Relaxed structures: Imm2 Cu2GeTe3(010) on I41/amd Sn(100)

3 cells of Cu2GeTe3(010) on 4 of Sn(100), with [001] along [010]; the film is strained by −0.8% and −0.8% in the plane and +0.7% along its normal. The learned potential PET-MAD placed the film on the substrate, for up to three pairs of terminations. DFT then relaxed up to 6 Å on each side of the interface, with the rest of the substrate held and the rest of the film rigid, and the same atoms of each slab alone.

The interface (12 Cu, 6 Ge, 32 Sn and 18 Te atoms), relaxed in r2SCAN+rVV10:
68
Lattice="0 5.8365 0 -12.7411 0 0 0 0 35.84" pbc="T T F"
Sn -9.995 0.004 6.927
Sn -6.81 0.004 6.927
Sn -3.624 0.004 6.927
Sn -0.439 0.004 6.927
Sn -9.994 2.922 6.887
Sn -6.809 2.922 6.887
Sn -3.623 2.922 6.887
Sn -0.438 2.922 6.887
Sn -11.319 2.917 9.627
Sn -8.133 2.917 9.627
Sn -4.948 2.917 9.627
Sn -1.763 2.917 9.627
Sn -11.792 5.835 9.645
Sn -8.607 5.835 9.645
Sn -5.422 5.835 9.645
Sn -2.237 5.835 9.645
Sn -10.042 2.912 12.363
Sn -6.883 2.911 12.414
Sn -3.696 2.911 12.457
Sn -0.49 2.904 12.456
Sn -0.16 5.821 12.515
Sn -6.461 5.832 12.843
Sn -3.263 5.833 12.819
Sn -9.762 5.831 12.874
Sn -11.518 2.947 15.074
Sn -2.049 2.988 15.118
Sn -5.271 2.913 15.184
Sn -8.39 2.945 15.258
Sn -12.004 0.063 15.521
Sn -5.687 0.037 15.784
Sn -8.873 0.066 15.766
Sn -2.472 0.095 15.766
Cu -10.583 5.192 17.807
Te -12.644 3.593 18.101
Te -4.236 3.489 18.196
Te -8.483 3.673 18.212
Cu -2.11 4.868 18.182
Cu -6.294 4.975 18.227
Te -10.587 0.498 20.199
Te -6.324 0.499 20.35
Te -2.062 0.479 20.28
Ge -12.687 2.194 20.326
Ge -4.192 2.132 20.404
Ge -8.459 2.163 20.373
Cu -2.06 4.941 22.432
Cu -10.587 4.977 22.382
Te -12.685 3.568 22.535
Te -8.48 3.578 22.55
Cu -6.338 4.906 22.465
Te -4.189 3.583 22.553
Te -10.574 0.645 24.476
Te -6.327 0.645 24.476
Te -2.08 0.645 24.476
Cu -12.697 2.017 24.538
Cu -8.45 2.017 24.538
Cu -4.203 2.017 24.538
Te -12.702 3.46 26.633
Te -8.455 3.46 26.633
Te -4.208 3.46 26.633
Ge -10.579 5.104 26.693
Ge -6.332 5.104 26.693
Ge -2.085 5.104 26.693
Cu -12.704 1.603 28.29
Cu -8.457 1.603 28.29
Cu -4.21 1.603 28.29
Te -10.582 0.461 28.969
Te -6.335 0.461 28.969
Te -2.088 0.461 28.969

The strained slab of Imm2 Cu2GeTe3(010) alone (12 Cu, 6 Ge and 18 Te atoms), relaxed in r2SCAN+rVV10:
36
Lattice="0 5.8365 0 -12.7411 0 0 0 0 24" pbc="T T F"
Te -12.713 3.397 6.537
Te -8.466 3.397 6.537
Te -4.219 3.397 6.537
Cu -10.589 4.529 7.209
Cu -6.342 4.529 7.209
Cu -2.095 4.529 7.209
Ge -12.712 2.181 8.801
Ge -8.465 2.181 8.801
Ge -4.218 2.181 8.801
Te -10.588 0.521 8.881
Te -6.341 0.521 8.881
Te -2.094 0.521 8.881
Te -12.709 3.562 11.025
Te -8.462 3.562 11.025
Te -4.215 3.562 11.025
Cu -10.585 4.923 10.979
Cu -6.338 4.923 10.979
Cu -2.091 4.923 10.978
Te -10.583 0.645 12.99
Te -6.336 0.645 12.99
Te -2.089 0.645 12.99
Cu -12.706 2.017 13.053
Cu -8.459 2.017 13.053
Cu -4.212 2.017 13.053
Te -12.711 3.46 15.147
Te -8.464 3.46 15.147
Te -4.217 3.46 15.147
Ge -10.588 5.104 15.208
Ge -6.341 5.104 15.208
Ge -2.094 5.104 15.208
Cu -12.713 1.603 16.805
Cu -8.466 1.603 16.805
Cu -4.219 1.603 16.805
Te -10.591 0.461 17.484
Te -6.344 0.461 17.484
Te -2.097 0.461 17.484
